Relaxed surfaces of Hf5C12Al6Zr4Bi2Na (P-3m1)

Miller indices refer to the conventional cell with roughly a = 3.3 Å, c = 42.7 Å. A slab's termination, or an adsorbate's site, needn't be the most stable one. Unless it was free, the lattice is the bulk crystal's, which may come from another functional.

A (0001) slab (12 Al, 4 Bi, 24 C, 10 Hf, 2 Na and 8 Zr atoms), relaxed in r2SCAN:
60
Lattice="3.3494 0 0 0 5.8014 0 0 0 57.7501" pbc="T T F"
Na 0 0.024 7.373
Bi 1.675 0.961 10.099
Bi 0 3.854 10.076
Zr 0 1.934 12.607
Zr 1.675 4.83 12.603
C 0 0 13.827
C 1.675 2.897 13.828
Zr 1.675 0.963 15.161
Zr 0 3.866 15.158
C 0 1.933 16.729
C 1.675 4.834 16.724
Al 1.675 2.902 17.387
Al 0 5.798 17.388
C 0 0 19.4
Al 0 1.933 19.351
C 1.675 2.9 19.4
Al 1.675 4.834 19.362
Al 0 0.002 21.401
Al 1.675 2.899 21.401
C 0 1.934 22.121
C 1.675 4.835 22.117
Hf 1.675 0.968 23.654
Hf 0 3.868 23.653
C 0 0.001 24.859
C 1.675 2.902 24.859
Hf 0 1.935 26.268
Hf 1.675 4.835 26.268
C 1.675 0.967 27.539
C 0 3.868 27.54
Hf 0 0 28.875
Hf 1.675 2.901 28.875
C 0 1.933 30.211
C 1.675 4.834 30.21
Hf 1.675 0.966 31.482
Hf 0 3.867 31.482
C 1.675 2.9 32.891
C 0 5.8 32.891
Hf 0 1.933 34.096
Hf 1.675 4.834 34.097
C 1.675 0.967 35.629
C 0 3.867 35.633
Al 0 0.002 36.35
Al 1.675 2.899 36.349
C 1.675 2.901 38.35
C 0 0 38.35
Al 1.675 0.967 38.399
Al 0 3.868 38.388
Al 1.675 2.904 40.362
Al 0 5.801 40.363
C 1.675 0.968 41.021
C 0 3.868 41.026
Zr 0 1.938 42.589
Zr 1.675 4.836 42.592
C 0 0.004 43.922
C 1.675 2.901 43.923
Zr 1.675 0.967 45.143
Zr 0 3.872 45.147
Bi 0 1.939 47.651
Bi 1.675 4.848 47.674
Na 1.675 2.877 50.378

A (01-14) slab (24 Al, 8 Bi, 48 C, 20 Hf, 4 Na and 16 Zr atoms), relaxed in r2SCAN with the first 74 atoms held:
120
Lattice="3.3494 0 0 0 44.2967 0 0 0 30.6811" pbc="T T F"
C 1.675 0.022 11.725
Al 0 33.087 11.768
C 0 38.902 12.193
Hf 0 1.502 12.325
Bi 0 23.657 12.323
C 1.675 27.492 12.284
C 0 30.547 12.457
C 1.675 11.471 12.625
C 0 14.525 12.798
Bi 1.675 18.361 12.759
Hf 1.675 40.515 12.757
C 1.675 3.115 12.889
Al 0 35.565 13.099
Al 1.675 8.93 13.315
C 0 41.995 13.357
Hf 0 4.532 13.507
Zr 0 26.582 13.533
C 0 33.634 13.623
Al 0 11.086 13.732
Zr 1.675 29.287 13.801
C 1.675 36.51 13.844
Na 1.675 21.389 13.941
Hf 1.675 43.537 13.941
C 1.675 6.267 14.037
Zr 1.675 13.49 14.081
Al 0 31.692 14.15
C 0 9.143 14.259
Zr 0 16.195 14.348
Hf 0 38.246 14.375
C 0 0.782 14.524
Al 1.675 33.847 14.567
Al 0 7.212 14.783
C 1.675 39.662 14.993
Hf 1.675 2.262 15.124
Bi 1.675 24.416 15.123
C 0 28.252 15.084
C 1.675 31.306 15.257
C 0 12.231 15.425
C 1.675 15.285 15.597
Bi 0 19.121 15.558
Hf 0 41.275 15.557
C 0 3.875 15.688
Al 1.675 36.325 15.898
Al 0 9.69 16.114
C 1.675 42.755 16.157
Hf 1.675 5.291 16.306
Zr 1.675 27.342 16.333
C 1.675 34.394 16.422
Al 1.675 11.845 16.531
Zr 0 30.047 16.6
C 0 37.27 16.644
Hf 0 0 16.74
Na 0 22.148 16.74
C 0 7.027 16.837
Zr 0 14.25 16.88
Al 1.675 32.451 16.95
C 1.675 9.903 17.058
Zr 1.675 16.955 17.148
Hf 1.675 39.005 17.175
C 1.675 1.542 17.324
Al 0 34.607 17.366
Al 1.675 7.972 17.582
C 0 40.421 17.792
Hf 0 3.022 17.924
Bi 0 25.176 17.922
C 1.675 29.012 17.883
C 0 32.066 18.056
C 1.675 12.99 18.224
C 0 16.045 18.397
Bi 1.675 19.88 18.358
Hf 1.675 42.035 18.356
C 1.675 4.635 18.488
Al 1.675 10.449 18.914
C 0 43.515 18.956
Al 0 34.077 7.754
C 0 32.152 8.032
C 1.675 35.058 8.282
Al 0 30.326 8.725
Zr 0 14.405 8.853
Al 1.675 32.359 8.934
Hf 0 36.762 8.999
Bi 0 17.27 9.305
C 1.675 38.169 9.461
C 1.675 29.769 9.659
C 1.675 13.631 9.993
Hf 0 39.757 10.13
Al 1.675 34.802 10.327
C 1.675 41.253 10.583
Na 0 20.352 10.757
C 1.675 32.889 10.841
C 0 35.777 11.034
Zr 0 28.589 11.136
Al 1.675 30.952 11.339
Hf 0 42.773 11.272
Zr 0 12.712 11.444
Zr 1.675 15.464 11.513
Hf 1.675 37.489 11.667
Hf 0 6.048 19.014
Zr 0 28.073 19.168
Zr 1.675 30.825 19.237
Al 0 12.585 19.342
Hf 1.675 0.764 19.409
Zr 1.675 14.948 19.545
C 1.675 7.759 19.647
C 0 10.648 19.84
Na 1.675 23.185 19.924
C 0 2.284 20.098
Al 0 8.735 20.355
Hf 1.675 3.78 20.551
C 0 29.906 20.688
C 0 13.768 21.022
C 0 5.368 21.22
Bi 1.675 26.267 21.376
Hf 1.675 6.775 21.682
Al 0 11.178 21.747
Zr 1.675 29.132 21.828
Al 1.675 13.211 21.956
C 0 8.479 22.399
C 1.675 11.384 22.649
Al 1.675 9.46 22.927

A (01-15) slab (24 Al, 8 Bi, 48 C, 20 Hf, 4 Na and 16 Zr atoms), relaxed in r2SCAN with the first 69 atoms held:
120
Lattice="3.3494 0 0 -1.6747 45.1433 0 0 0 30.0237" pbc="T T F"
Al 0 33.334 11.835
Hf 0 3.089 11.885
Al 1.675 35.511 12.117
C 1.675 41.341 12.182
C 1.675 4.734 12.348
Na 1.675 23.038 12.265
Al 1.675 10.564 12.413
Hf 0 42.986 12.644
Al 0 12.741 12.695
Hf 0 6.186 12.877
Zr 1.675 15.163 12.894
Zr 0 17.88 12.994
C 0 29.959 12.98
C 1.675 33.018 12.963
C 1.675 44.5 13.152
C 1.675 7.951 13.299
C 0 10.836 13.342
Bi 1.675 26.133 13.257
Al 1.675 38.067 13.292
Hf 1.675 0.932 13.638
C 1.675 36.172 13.935
Al 0 8.94 13.984
Bi 0 20.874 14.02
C 0 39.056 13.978
C 0 2.507 14.125
C 0 13.989 14.314
C 1.675 17.049 14.297
Zr 1.675 29.128 14.283
Zr 0 31.844 14.382
Hf 1.675 40.821 14.4
Hf 1.675 4.021 14.632
Al 1.675 34.266 14.582
Al 0 36.443 14.864
C 0 42.273 14.928
Na 0 23.97 15.012
C 0 5.666 15.095
Al 0 11.496 15.16
Al 1.675 13.673 15.442
Hf 1.675 43.918 15.391
Hf 1.675 7.118 15.624
Zr 0 16.095 15.641
Zr 1.675 18.812 15.741
C 1.675 30.89 15.727
C 0 33.95 15.71
C 1.675 0.289 15.899
C 0 8.883 16.046
Bi 0 27.065 16.004
Al 0 38.999 16.039
C 1.675 11.767 16.088
Hf 0 1.864 16.385
Al 1.675 9.872 16.731
C 0 37.104 16.682
C 1.675 39.988 16.725
Bi 1.675 21.806 16.767
C 1.675 3.439 16.872
C 0 17.981 17.044
Zr 0 30.059 17.03
C 1.675 14.921 17.061
Zr 1.675 32.776 17.129
Hf 0 41.753 17.147
Al 0 35.198 17.329
Hf 0 4.953 17.379
Al 1.675 37.375 17.611
C 1.675 43.205 17.675
C 1.675 6.598 17.842
Na 1.675 24.901 17.759
Al 1.675 12.428 17.906
Hf 0 44.85 18.138
Al 0 14.605 18.189
Zr 0 15.556 7.578
Bi 0 18.435 7.837
Al 1.675 36.243 8.057
C 1.675 34.339 8.453
C 0 37.258 8.519
C 1.675 14.912 8.802
Hf 1.675 39.003 9.128
Al 1.675 32.557 9.252
Al 0 34.596 9.344
C 0 40.438 9.501
Hf 1.675 42.066 10.07
Zr 1.675 16.868 10.176
C 0 32.061 10.221
Zr 0 14.133 10.308
C 0 43.59 10.43
Al 0 37.126 10.574
Hf 0 0.006 11.022
Bi 1.675 19.815 11.046
C 0 35.246 11.21
C 1.675 38.147 11.219
C 1.675 1.589 11.374
C 0 16.053 11.52
C 1.675 12.968 11.575
Hf 0 39.897 11.744
Zr 1.675 30.975 11.768
Hf 0 8.042 18.279
Zr 1.675 16.965 18.262
C 1.675 34.983 18.446
C 0 31.895 18.522
C 0 1.207 18.649
C 1.675 9.793 18.805
C 0 12.693 18.814
Bi 1.675 28.213 18.941
Hf 1.675 2.789 19.002
Al 0 10.813 19.449
C 0 4.349 19.594
Zr 0 33.831 19.714
C 0 15.881 19.802
Zr 1.675 31.098 19.895
Hf 1.675 5.873 19.954
C 0 7.502 20.523
Al 0 13.338 20.681
Al 1.675 15.38 20.77
Hf 1.675 8.936 20.896
C 1.675 33.088 21.233
Na 0 26.725 21.256
C 0 10.684 21.505
C 1.675 13.6 21.571
Al 1.675 11.695 21.969
Bi 0 29.649 22.395
Zr 0 32.499 22.483

A (0001) slab (6 Al, 2 Bi, 12 C, 5 Hf, 1 Na and 4 Zr atoms), relaxed in r2SCAN with the first 25 atoms held:
30
Lattice="3.3494 0 0 -1.6747 2.9007 0 0 0 55.1377" pbc="T T F"
Zr 0 1.934 12.619
C 0 0 13.824
Zr 1.675 0.967 15.159
C 0 1.934 16.727
Al 0 0 17.388
C 0 0 19.401
Al 0 1.934 19.36
Al 0 0 21.402
C 0 1.934 22.119
Hf 1.675 0.967 23.655
C 0 0 24.86
Hf 0 1.934 26.269
C 1.675 0.967 27.54
Hf 0 0 28.875
C 0 1.934 30.21
Hf 1.675 0.967 31.481
C 0 0 32.89
Hf 0 1.934 34.095
C 1.675 0.967 35.631
Al 0 0 36.348
C 0 0 38.349
Al 1.675 0.967 38.39
Al 0 0 40.362
C 1.675 0.967 41.023
Zr 0 1.934 42.591
Na 0 0 7.187
Bi 1.675 0.967 10.075
C 0 0 43.922
Zr 1.675 0.967 45.15
Bi 0 1.934 47.683

A (10-13) slab (24 Al, 8 Bi, 48 C, 20 Hf, 4 Na and 16 Zr atoms), relaxed in r2SCAN with the first 73 atoms held:
120
Lattice="3.3494 0 0 1.6747 43.6268 0 0 0 31.0755" pbc="T T F"
Al 1.675 31.217 11.807
Zr 3.349 26.908 11.916
C 3.349 36.799 11.956
Zr 1.675 13.808 12.21
Hf 1.675 43.481 12.33
C 1.675 33.921 12.357
C 1.675 25.407 12.597
Hf 3.349 40.734 12.757
C 3.349 12.434 12.917
C 3.349 3.92 13.157
Hf 1.675 37.987 13.185
Zr 3.349 24.033 13.304
Al 1.675 28.9 13.308
C 1.675 1.042 13.558
Zr 1.675 10.933 13.598
Hf 3.349 35.233 13.611
Al 3.349 6.624 13.708
C 1.675 30.872 13.71
Bi 1.675 21.384 13.752
C 1.675 41.849 13.971
C 3.349 28.058 14.124
Al 1.675 32.833 14.109
Al 1.675 4.43 14.248
C 3.349 9.204 14.233
Na 3.349 18.631 14.178
C 3.349 39.04 14.386
C 1.675 6.391 14.647
Bi 1.675 15.878 14.605
Al 3.349 30.638 14.649
Hf 3.349 2.03 14.746
Zr 1.675 26.329 14.759
C 1.675 36.221 14.799
Al 1.675 8.363 15.048
Zr 3.349 13.23 15.052
C 3.349 33.342 15.199
Hf 3.349 42.902 15.172
C 3.349 24.828 15.44
Hf 1.675 40.155 15.6
C 1.675 11.855 15.759
C 1.675 3.342 16
Hf 3.349 37.408 16.027
Zr 1.675 23.454 16.147
Al 3.349 28.321 16.151
C 3.349 0.463 16.401
Zr 3.349 10.354 16.44
Hf 1.675 34.654 16.453
Al 1.675 6.045 16.55
Bi 3.349 20.805 16.594
C 3.349 30.293 16.552
C 3.349 41.271 16.813
Na 1.675 18.053 17.021
C 1.675 27.48 16.966
Al 3.349 32.254 16.951
Al 3.349 3.851 17.09
C 1.675 8.625 17.075
C 1.675 38.461 17.228
Bi 3.349 15.3 17.447
C 3.349 5.812 17.489
Al 1.675 30.06 17.491
Hf 1.675 1.451 17.588
Zr 3.349 25.751 17.601
C 3.349 35.642 17.641
Al 3.349 7.784 17.891
Zr 1.675 12.651 17.895
C 1.675 32.764 18.042
Hf 1.675 42.324 18.014
C 1.675 24.25 18.282
Hf 3.349 39.577 18.442
C 3.349 11.277 18.602
C 3.349 2.763 18.842
Zr 3.349 22.876 18.989
C 3.349 43.511 19.243
Zr 1.675 9.776 19.283
Al 1.675 30.128 7.844
Hf 1.675 39.1 7.806
C 1.675 32.024 8.024
Hf 3.349 36.27 8.126
Al 1.675 33.971 8.177
C 3.349 29.138 8.407
C 3.349 40.143 8.751
Al 3.349 31.97 8.953
Zr 1.675 27.542 9.189
C 1.675 37.368 9.151
C 3.349 34.512 9.508
C 3.349 26.058 9.757
Hf 1.675 41.256 10.081
Zr 1.675 24.653 10.427
Al 3.349 29.534 10.428
Bi 3.349 22.081 10.478
Hf 3.349 38.496 10.452
Na 1.675 19.134 10.679
Hf 1.675 35.728 10.818
C 3.349 31.462 10.87
Bi 3.349 16.187 11.123
C 3.349 42.404 11.135
C 1.675 28.625 11.229
Al 3.349 33.403 11.281
C 1.675 39.634 11.567
Al 3.349 5.341 19.366
C 1.675 40.695 19.654
Al 1.675 3.25 19.939
C 3.349 8.076 19.967
Bi 1.675 20.493 20.072
C 1.675 5.19 20.324
Hf 3.349 0.949 20.371
Na 3.349 17.544 20.521
Al 1.675 7.127 20.735
Bi 1.675 14.596 20.727
Hf 3.349 41.828 20.697
Zr 3.349 12.025 20.777
C 1.675 10.615 21.441
C 1.675 2.155 21.694
Zr 3.349 9.12 22.001
C 1.675 42.964 22.01
Al 1.675 4.696 22.25
C 1.675 7.515 22.768
Hf 1.675 0.376 22.99
Al 3.349 2.68 23.053
C 3.349 4.633 23.179
Al 3.349 6.532 23.343

A (10-14) slab (24 Al, 8 Bi, 48 C, 20 Hf, 4 Na and 16 Zr atoms), relaxed in r2SCAN with the first 64 atoms held:
120
Lattice="3.3494 0 0 0 44.2967 0 0 0 29.4156" pbc="T T F"
Al 0 31.061 11.749
C 1.675 42.293 11.792
C 0 39.463 12.025
Al 1.675 6.397 12.068
Zr 0 10.704 12.235
C 0 25.213 12.165
C 1.675 36.623 12.256
Al 0 4.173 12.466
C 0 33.724 12.472
Hf 1.675 1.746 12.809
C 1.675 8.938 12.758
Zr 1.675 23.796 12.783
C 0 6.104 12.99
Bi 0 21.124 13.059
Al 0 28.652 13.099
Hf 0 43.266 13.058
Na 1.675 18.349 13.308
Hf 1.675 40.498 13.308
Al 0 8.046 13.517
Bi 0 15.575 13.557
C 0 30.595 13.626
Hf 0 37.729 13.559
Zr 1.675 12.903 13.834
Hf 1.675 34.953 13.807
C 1.675 27.761 13.859
C 0 2.975 14.145
Al 0 32.526 14.15
C 1.675 0.076 14.36
Zr 0 25.995 14.381
C 0 11.486 14.451
Al 1.675 30.302 14.548
C 0 41.533 14.591
C 1.675 38.703 14.825
Al 0 5.637 14.867
Zr 1.675 9.945 15.034
C 1.675 24.453 14.965
C 0 35.863 15.056
Al 1.675 3.413 15.265
C 1.675 32.965 15.271
Hf 0 0.986 15.609
C 0 8.178 15.557
Zr 0 23.036 15.582
C 1.675 5.344 15.79
Bi 1.675 20.364 15.859
Al 1.675 27.893 15.898
Hf 1.675 42.507 15.857
Na 0 17.59 16.108
Hf 0 39.738 16.108
Al 1.675 7.287 16.317
Bi 1.675 14.815 16.356
C 1.675 29.835 16.425
Hf 1.675 36.969 16.358
Zr 0 12.143 16.633
Hf 0 34.193 16.606
C 0 27.001 16.658
C 1.675 2.215 16.944
Al 1.675 31.766 16.95
Zr 1.675 25.235 17.181
C 0 43.613 17.159
C 1.675 10.726 17.25
Al 0 29.542 17.348
C 1.675 40.773 17.39
C 0 37.943 17.624
Al 1.675 4.878 17.667
Al 0 30.22 7.732
C 0 32.103 8.026
C 1.675 29.204 8.242
Al 0 34.037 8.303
Hf 0 39.202 8.269
Hf 1.675 36.335 8.401
Zr 0 27.562 8.93
Al 1.675 31.977 8.947
C 1.675 40.167 9.266
C 1.675 26.051 9.402
C 0 37.373 9.483
C 1.675 34.504 9.665
Bi 1.675 22.044 9.842
Na 0 19.11 9.872
Zr 0 24.609 9.961
Bi 1.675 16.185 10.184
Al 1.675 29.465 10.284
Hf 0 41.238 10.681
C 1.675 31.367 10.83
Hf 1.675 38.426 10.865
C 0 28.512 11.022
Hf 0 35.627 11.057
Zr 0 13.668 11.152
Al 1.675 33.276 11.363
C 1.675 4.291 11.576
C 1.675 12.262 11.575
Zr 1.675 26.751 11.648
C 0 0.84 11.897
C 1.675 35.099 17.519
Zr 0 9.188 17.767
C 0 23.677 17.84
C 0 31.648 17.839
Al 0 2.664 18.053
Zr 1.675 22.271 18.264
Hf 1.675 0.312 18.358
C 1.675 7.427 18.394
C 0 4.572 18.586
Hf 0 41.81 18.551
Hf 1.675 38.998 18.734
Al 0 6.474 19.131
Bi 0 19.754 19.232
Zr 1.675 11.33 19.454
Na 1.675 16.829 19.543
Bi 0 13.895 19.574
C 0 1.435 19.751
C 1.675 42.862 19.932
C 0 9.889 20.014
C 0 40.069 20.15
Al 0 3.962 20.468
Zr 1.675 8.377 20.485
Hf 0 43.901 21.014
Al 1.675 1.903 21.113
Hf 1.675 41.034 21.146
C 0 6.735 21.174
C 1.675 3.836 21.389
Al 1.675 5.72 21.684
